Relaxed structures: P42/mnm IrO2(101) on P63/mmc Er(10-10)

4 cells of IrO2(101) on 5 of Er(10-10), with [10-1] along [0001]; the film is strained by +0.8% and −0.2% in the plane and −0.2% along its normal. The learned potential PET-MAD placed the film on the substrate, for up to three pairs of terminations. DFT then relaxed up to 6 Å on each side of the interface, with the rest of the substrate held and the rest of the film rigid, and the same atoms of each slab alone.

The interface (40 Er, 40 Ir and 80 O atoms), relaxed in r2SCAN+rVV10:
160
Lattice="0 5.5164 0 -17.8424 0 0 0 0 38.4" pbc="T T F"
Er -16.07 4.136 7.429
Er -12.501 4.136 7.429
Er -8.933 4.136 7.429
Er -5.364 4.136 7.429
Er -1.796 4.136 7.429
Er -14.286 1.374 8.57
Er -10.717 1.374 8.57
Er -7.149 1.374 8.57
Er -3.58 1.374 8.57
Er -0.012 1.374 8.57
Er -14.28 4.136 10.546
Er -10.711 4.136 10.546
Er -7.143 4.136 10.546
Er -3.574 4.136 10.546
Er -0.006 4.136 10.546
Er -16.063 1.377 11.648
Er -12.494 1.377 11.648
Er -8.926 1.377 11.648
Er -5.357 1.377 11.648
Er -1.789 1.377 11.648
Er -5.238 4.148 13.596
Er -12.588 4.071 13.817
Er -8.959 4.125 13.78
Er -16.104 4.126 13.897
Er -1.766 4.142 13.88
Er -6.84 1.404 14.344
Er -10.984 1.286 14.363
Er -14.307 1.342 14.522
Er -3.581 1.387 14.645
Er -0.022 1.384 14.577
Er -8.846 1.542 16.421
Er -7.085 4.247 16.401
Er -4.108 4.207 17.374
Er -0.176 4.182 17.39
Er -13.918 4.181 17.52
Er -11.762 1.465 17.619
Er -15.751 1.429 17.685
Er -6.201 1.387 17.849
Er -1.999 1.36 17.753
Er -9.797 4.206 17.806
O -8.251 0.263 18.192
O -7.75 3.024 18.178
O -17.422 0.386 18.521
O -3.845 0.455 18.542
O -16.544 3.19 18.539
O -12.214 3.304 18.539
O -13.091 0.289 18.713
O -2.974 3.042 18.694
Ir -9.242 1.965 19.264
Ir -6.763 4.689 19.273
Ir -13.706 2.111 19.419
Ir -0.196 2.115 19.433
Ir -2.317 4.8 19.425
Ir -15.825 4.852 19.395
Ir -4.559 2.118 19.503
Ir -11.452 4.899 19.499
O -9.857 3.76 20.124
O -6.129 0.96 20.158
O -15.135 1.019 20.251
O -10.605 0.987 20.306
O -1.641 0.998 20.269
O -5.403 3.714 20.304
O -0.911 3.75 20.294
O -14.386 3.79 20.269
O -8.236 2.314 21.29
O -7.772 5.069 21.283
O -17.154 2.323 21.445
O -12.724 2.32 21.42
O -16.701 5.084 21.436
O -3.29 5.069 21.42
O -3.764 2.314 21.48
O -12.248 5.086 21.481
Ir -6.93 1.142 22.069
Ir -15.844 1.159 22.146
Ir -2.434 1.152 22.147
Ir -13.584 3.921 22.145
Ir -9.08 3.908 22.066
Ir -11.368 1.184 22.151
Ir -4.646 3.93 22.15
Ir -0.168 3.919 22.152
O -9.969 0.003 22.901
O -5.538 0.011 22.903
O -14.956 2.757 22.921
O -10.474 2.779 22.901
O -6.045 2.756 22.904
O -1.552 2.755 22.932
O -14.464 5.514 22.93
O -1.059 5.512 22.924
O -3.269 1.345 23.93
O -16.663 1.354 23.93
O -12.2 1.356 23.923
O -7.758 1.366 23.884
O -17.194 4.114 23.93
O -12.745 4.106 23.926
O -8.26 4.124 23.886
O -3.815 4.116 23.922
Ir -13.584 0.215 24.699
Ir -9.124 0.215 24.699
Ir -4.663 0.215 24.699
Ir -0.203 0.215 24.699
Ir -15.813 2.973 24.699
Ir -11.352 2.973 24.699
Ir -6.892 2.973 24.699
Ir -2.431 2.973 24.699
O -14.481 1.802 25.512
O -10.02 1.802 25.512
O -5.559 1.802 25.512
O -1.099 1.802 25.512
O -14.917 4.56 25.513
O -10.456 4.56 25.513
O -5.995 4.56 25.513
O -1.535 4.56 25.513
O -17.173 0.439 26.474
O -12.713 0.439 26.474
O -8.252 0.439 26.474
O -3.792 0.439 26.474
O -16.687 3.196 26.474
O -12.226 3.196 26.474
O -7.766 3.196 26.474
O -3.305 3.196 26.474
Ir -13.567 2.045 27.29
Ir -9.106 2.045 27.29
Ir -4.646 2.045 27.29
Ir -0.185 2.045 27.29
Ir -15.833 4.804 27.29
Ir -11.373 4.804 27.29
Ir -6.912 4.804 27.29
Ir -2.451 4.804 27.29
O -14.959 0.902 28.058
O -10.498 0.902 28.058
O -6.038 0.902 28.058
O -1.577 0.902 28.058
O -14.437 3.663 28.055
O -9.976 3.663 28.055
O -5.516 3.663 28.055
O -1.055 3.663 28.055
O -17.165 2.297 29.073
O -12.705 2.297 29.073
O -8.244 2.297 29.073
O -3.783 2.297 29.073
O -16.702 5.056 29.07
O -12.242 5.056 29.07
O -7.781 5.056 29.07
O -3.32 5.056 29.07
Ir -15.698 1.177 29.846
Ir -11.238 1.177 29.846
Ir -6.777 1.177 29.846
Ir -2.317 1.177 29.846
Ir -13.704 3.935 29.846
Ir -9.244 3.935 29.846
Ir -4.783 3.935 29.846
Ir -0.323 3.935 29.846
O -14.939 2.713 30.647
O -10.479 2.713 30.647
O -6.018 2.713 30.647
O -1.558 2.713 30.647
O -14.466 5.47 30.646
O -10.005 5.47 30.646
O -5.545 5.47 30.646
O -1.084 5.47 30.646

The strained slab of P42/mnm IrO2(101) alone (40 Ir and 80 O atoms), relaxed in r2SCAN+rVV10:
120
Lattice="0 5.5164 0 -17.8424 0 0 0 0 25.6" pbc="T T F"
O -17.168 0.479 6.909
O -12.707 0.479 6.909
O -8.247 0.479 6.909
O -3.786 0.479 6.909
O -16.704 3.237 6.91
O -12.243 3.237 6.91
O -7.783 3.237 6.91
O -3.322 3.237 6.91
Ir -13.483 2.005 7.674
Ir -9.023 2.005 7.674
Ir -4.562 2.005 7.674
Ir -0.102 2.005 7.674
Ir -15.928 4.764 7.674
Ir -11.467 4.764 7.673
Ir -7.007 4.764 7.674
Ir -2.546 4.764 7.673
O -14.939 0.887 8.427
O -10.479 0.887 8.427
O -6.018 0.887 8.427
O -1.557 0.887 8.427
O -14.473 3.645 8.428
O -10.012 3.645 8.428
O -5.551 3.645 8.428
O -1.091 3.645 8.428
O -17.199 2.297 9.462
O -12.738 2.297 9.462
O -8.277 2.297 9.462
O -3.817 2.297 9.462
O -16.673 5.055 9.462
O -12.213 5.055 9.462
O -7.752 5.055 9.462
O -3.291 5.055 9.462
Ir -15.801 1.147 10.215
Ir -11.34 1.147 10.215
Ir -6.88 1.147 10.215
Ir -2.419 1.147 10.215
Ir -13.61 3.905 10.215
Ir -9.15 3.905 10.215
Ir -4.689 3.905 10.215
Ir -0.229 3.905 10.215
O -14.958 2.757 11.028
O -10.498 2.756 11.028
O -6.037 2.757 11.028
O -1.576 2.757 11.028
O -14.453 5.515 11.028
O -9.992 5.515 11.028
O -5.532 5.515 11.028
O -1.071 5.515 11.028
O -16.688 1.368 12
O -12.227 1.368 12
O -7.767 1.368 12
O -3.306 1.368 12
O -17.184 4.126 12.001
O -12.723 4.126 12.001
O -8.263 4.126 12.001
O -3.802 4.126 12.001
Ir -13.591 0.213 12.801
Ir -9.131 0.213 12.801
Ir -4.67 0.213 12.801
Ir -0.21 0.213 12.801
Ir -15.82 2.971 12.801
Ir -11.359 2.971 12.801
Ir -6.899 2.971 12.801
Ir -2.438 2.971 12.801
O -14.488 1.8 13.614
O -10.027 1.8 13.614
O -5.566 1.8 13.614
O -1.106 1.8 13.614
O -14.924 4.558 13.615
O -10.463 4.558 13.615
O -6.002 4.558 13.615
O -1.542 4.558 13.615
O -17.18 0.437 14.576
O -12.72 0.437 14.576
O -8.259 0.437 14.576
O -3.799 0.437 14.576
O -16.694 3.194 14.577
O -12.233 3.194 14.577
O -7.773 3.194 14.577
O -3.312 3.194 14.577
Ir -13.574 2.043 15.392
Ir -9.113 2.043 15.392
Ir -4.653 2.043 15.392
Ir -0.192 2.043 15.392
Ir -15.84 4.802 15.392
Ir -11.38 4.802 15.392
Ir -6.919 4.802 15.392
Ir -2.458 4.802 15.392
O -14.966 0.9 16.16
O -10.505 0.9 16.16
O -6.045 0.9 16.16
O -1.584 0.9 16.16
O -14.444 3.662 16.157
O -9.983 3.662 16.157
O -5.523 3.662 16.157
O -1.062 3.662 16.157
O -17.172 2.295 17.175
O -12.712 2.295 17.175
O -8.251 2.295 17.175
O -3.79 2.295 17.175
O -16.709 5.054 17.172
O -12.248 5.054 17.172
O -7.788 5.054 17.172
O -3.327 5.054 17.172
Ir -15.705 1.175 17.948
Ir -11.245 1.175 17.948
Ir -6.784 1.175 17.948
Ir -2.324 1.175 17.948
Ir -13.711 3.933 17.948
Ir -9.251 3.933 17.948
Ir -4.79 3.933 17.948
Ir -0.329 3.933 17.948
O -14.946 2.711 18.749
O -10.486 2.711 18.749
O -6.025 2.711 18.749
O -1.565 2.711 18.749
O -14.473 5.468 18.748
O -10.012 5.468 18.748
O -5.552 5.468 18.748
O -1.091 5.468 18.748
